Relaxed surfaces of Hf4N5 (I4/m)

Miller indices refer to the conventional cell with roughly a = 7.2 Å, c = 4.4 Å. A slab's termination, or an adsorbate's site, needn't be the most stable one. Unless it was free, the lattice is the bulk crystal's, which may come from another functional.

A (001) slab with O added as an adsorbate (16 Hf, 20 N and 1 O atoms), relaxed in r2SCAN with the first 18 atoms held:
37
Lattice="7.1528 0 0 0 7.1528 0 0 0 21.6211" pbc="T T F"
N 0 0 6.051
Hf 2.13 0.769 6.336
N 4.351 1.243 6.315
Hf 6.383 2.13 6.336
N 1.243 2.802 6.315
N 5.909 4.351 6.315
Hf 0.769 5.023 6.336
N 2.802 5.909 6.315
Hf 5.023 6.383 6.336
N 2.248 0.767 8.417
N 6.386 2.248 8.417
N 0.767 4.904 8.417
N 4.904 6.386 8.417
Hf 4.295 1.526 8.477
Hf 1.526 2.858 8.477
N 3.576 3.576 8.516
Hf 5.627 4.295 8.477
Hf 2.858 5.627 8.477
N 4.382 1.279 10.634
N 2.77 5.874 10.634
N 0 0 10.658
Hf 2.085 0.718 10.67
Hf 6.386 2.027 10.747
N 1.309 2.825 10.7
N 5.844 4.327 10.7
Hf 0.767 5.126 10.747
Hf 5.068 6.435 10.67
N 2.328 0.91 12.678
N 4.825 6.243 12.678
N 6.351 2.299 12.845
Hf 1.521 2.866 12.809
Hf 5.632 4.287 12.809
N 0.802 4.853 12.845
Hf 4.3 1.285 13.255
N 3.576 3.576 13.284
Hf 2.853 5.868 13.255
O 3.576 0 14.639

A (001) slab with O added as an adsorbate (16 Hf, 20 N and 1 O atoms), relaxed in r2SCAN with the first 18 atoms held:
37
Lattice="7.1528 0 0 0 7.1528 0 0 0 21.6211" pbc="T T F"
N 0 0 6.051
Hf 2.13 0.769 6.336
N 4.351 1.243 6.315
Hf 6.383 2.13 6.336
N 1.243 2.802 6.315
N 5.909 4.351 6.315
Hf 0.769 5.023 6.336
N 2.802 5.909 6.315
Hf 5.023 6.383 6.336
N 2.248 0.767 8.417
N 6.386 2.248 8.417
N 0.767 4.904 8.417
N 4.904 6.386 8.417
Hf 4.295 1.526 8.477
Hf 1.526 2.858 8.477
N 3.576 3.576 8.516
Hf 5.627 4.295 8.477
Hf 2.858 5.627 8.477
N 5.879 4.394 10.555
N 7.144 0.006 10.661
Hf 2.026 0.714 10.695
N 4.362 1.316 10.707
Hf 6.398 2.111 10.718
N 1.298 2.786 10.711
Hf 0.687 5.075 10.714
N 2.801 5.83 10.705
Hf 5.111 6.383 10.761
N 2.314 0.811 12.775
Hf 4.332 1.516 12.844
N 6.322 2.37 12.766
N 0.848 4.835 12.778
Hf 2.816 5.646 12.841
N 4.785 6.423 12.823
Hf 1.434 2.804 12.869
N 3.476 3.564 13.126
Hf 5.778 4.447 13.381
O 5.982 4.381 15.141

A (001) slab (16 Hf and 20 N atoms), relaxed in r2SCAN with the first 18 atoms held:
36
Lattice="7.1528 0 0 0 7.1528 0 0 0 21.6211" pbc="T T F"
N 0 0 6.051
Hf 2.13 0.769 6.336
N 4.351 1.243 6.315
Hf 6.383 2.13 6.336
N 1.243 2.802 6.315
N 5.909 4.351 6.315
Hf 0.769 5.023 6.336
N 2.802 5.909 6.315
Hf 5.023 6.383 6.336
N 2.248 0.767 8.417
N 6.386 2.248 8.417
N 0.767 4.904 8.417
N 4.904 6.386 8.417
Hf 4.295 1.526 8.477
Hf 1.526 2.858 8.477
N 3.576 3.576 8.516
Hf 5.627 4.295 8.477
Hf 2.858 5.627 8.477
N 0 0 10.606
Hf 2.05 0.717 10.643
Hf 6.435 2.05 10.643
Hf 0.718 5.103 10.643
Hf 5.103 6.435 10.643
N 4.344 1.329 10.704
N 1.329 2.809 10.704
N 5.824 4.344 10.704
N 2.809 5.824 10.704
N 2.333 0.774 12.806
Hf 4.345 1.447 12.784
N 6.378 2.333 12.806
Hf 1.446 2.807 12.784
Hf 5.707 4.346 12.784
N 0.774 4.819 12.806
Hf 2.807 5.706 12.784
N 4.82 6.379 12.806
N 3.576 3.576 13.068
